Computed properties of Ge2O3 (Pnma)

This crystal was modelled from Ge2S3 (Pnma; itself a constructed crystal) by replacing S by O.

The geometry is from r2SCAN+rVV10 (VASP, 520 eV cutoff) under symmetry constraints. Single-point runs followed with the hybrid HSE06 (VASP) and vdW-DF2 (VASP). Values from rev-vdW-DF2 (VASP) follow a separate relaxation.

Computing times, on virtual CPUs of a shared Intel Xeon server
Method | k-points | One run
r2SCAN+rVV10 (VASP) | 3×7×2 | 4.7 min on 6 CPUs
rev-vdW-DF2 (VASP) | 3×7×2 | 2.6 min on 4 CPUs
vdW-DF2 (VASP) | 3×7×2 | 4.5 min on 2 CPUs
HSE06 (VASP) | 2×4×1 | 5.3 min on 16 CPUs
One run is the wall time to compute the 20-atom cell from scratch, at fixed geometry with those k-points, plus any analysis of its bands, orbitals and charges, which differs between methods.

vdW-DF2 is the second nonlocal van der Waals functional, made for molecules. vdW-DF2 typically makes a semiconductor's gap 1.0 eV too narrow.

{"space_group": "Pnma (No. 62)", "abc_angstrom": [7.242, 2.921, 11.623], "angles": [90, 90, 90], "sites": [["O", "4c", 0.0129, 0.25, 0.5895], ["O", "4c", 0.1866, 0.25, 0.9894], ["O", "4c", 0.28, 0.25, 0.3103], ["Ge", "4c", 0.0422, 0.25, 0.8321], ["Ge", "4c", 0.1568, 0.25, 0.4527]]}

Property | Method and value
Band gap (eV) | r2SCAN+rVV10 gives 3.32, HSE06 gives 4.04, rev-vdW-DF2 gives 2.72, vdW-DF2 gives 3.01
Formation energy (eV/atom) | r2SCAN+rVV10 gives −1.526, rev-vdW-DF2 gives −1.510
Volume per atom (Å³) | r2SCAN+rVV10 gives 12.29, rev-vdW-DF2 gives 12.43
Harmonic-mean electron mass (m_e) | r2SCAN+rVV10 gives 0.852, rev-vdW-DF2 gives 0.872
Harmonic-mean hole mass (m_e) | r2SCAN+rVV10 gives 1.32, rev-vdW-DF2 gives 1.76

In r2SCAN+rVV10 the valence edge is mainly Ge s and O p; the conduction edge is mainly Ge s, O p and Ge p.